Relaxed structures from a DFT study of MgCp2 adsorbed on bare Co(0001)

They can include metastable forms and reference structures, such as a clean host or a free molecule. Learned potentials proposed many of the starting structures, and made any amorphous part.

A slab (C10Co64H10Mg, net moment 105.3 μB), relaxed in vdW-DF2 with the first 32 atoms held:
85
Lattice="10.2031 0 0 -5.1016 8.8362 0 0 0 27.9585" pbc="T T F"
Co 0 1.472 5.178
Co 2.55 1.472 5.178
Co 5.102 1.472 5.178
Co 7.652 1.472 5.178
Co -1.276 3.681 5.178
Co 1.276 3.681 5.178
Co 3.826 3.681 5.178
Co 6.377 3.681 5.178
Co -2.55 5.891 5.178
Co 0 5.891 5.178
Co 2.55 5.891 5.178
Co 5.102 5.891 5.178
Co -3.826 8.1 5.178
Co -1.276 8.1 5.178
Co 1.276 8.1 5.178
Co 3.826 8.1 5.178
Co 1.276 0.736 7.249
Co 3.826 0.736 7.249
Co 6.377 0.736 7.249
Co 8.928 0.736 7.249
Co 0 2.945 7.249
Co 2.55 2.945 7.249
Co 5.102 2.945 7.249
Co 7.652 2.945 7.249
Co -1.276 5.155 7.249
Co 1.276 5.155 7.249
Co 3.826 5.155 7.249
Co 6.377 5.155 7.249
Co -2.55 7.363 7.249
Co 0 7.363 7.249
Co 2.55 7.363 7.249
Co 5.102 7.363 7.249
Co 5.109 1.471 9.341
Co 7.661 1.473 9.341
Co 6.388 3.682 9.342
Co -2.545 5.882 9.343
Co 0.005 5.885 9.341
Co 2.561 5.883 9.333
Co 5.113 5.885 9.343
Co -1.269 8.095 9.342
Co 1.283 8.096 9.345
Co 3.839 8.097 9.334
Co 0.026 1.475 9.414
Co 2.544 1.476 9.409
Co -1.247 3.667 9.368
Co 1.287 3.659 9.415
Co 3.817 3.666 9.363
Co -3.816 8.117 9.363
Co 3.869 0.715 11.345
Co 8.89 0.717 11.338
Co 5.135 2.943 11.332
Co 7.635 2.944 11.337
Co -1.28 5.172 11.338
Co 1.277 5.2 11.335
Co 3.838 5.171 11.329
Co -2.53 7.338 11.332
Co 5.094 7.345 11.329
Co 2.56 7.36 11.336
Co 6.382 0.731 11.35
Co 6.381 5.154 11.351
Co 0.01 7.365 11.354
Co 1.278 0.685 11.477
Co -0.031 2.966 11.471
Co 2.593 2.969 11.477
Mg 1.355 8.076 13.645
C 1.127 0.961 13.72
C 2.4 1.627 13.723
C 2.182 3.04 13.729
C 0.109 1.99 13.782
C 0.746 3.255 13.782
H 3.352 1.143 13.886
H -0.936 1.813 13.988
H 2.922 3.777 14.007
H 0.272 4.198 14.009
H -4.128 8.768 14.008
H 3.728 7.797 15.617
C 2.655 7.91 15.643
C 7.043 0.308 15.7
H 7.481 1.295 15.733
H 1.926 5.792 15.652
C 1.7 6.848 15.659
C 0.397 7.427 15.725
C 5.648 0.011 15.75
H 4.85 0.733 15.835
H -0.537 6.887 15.776
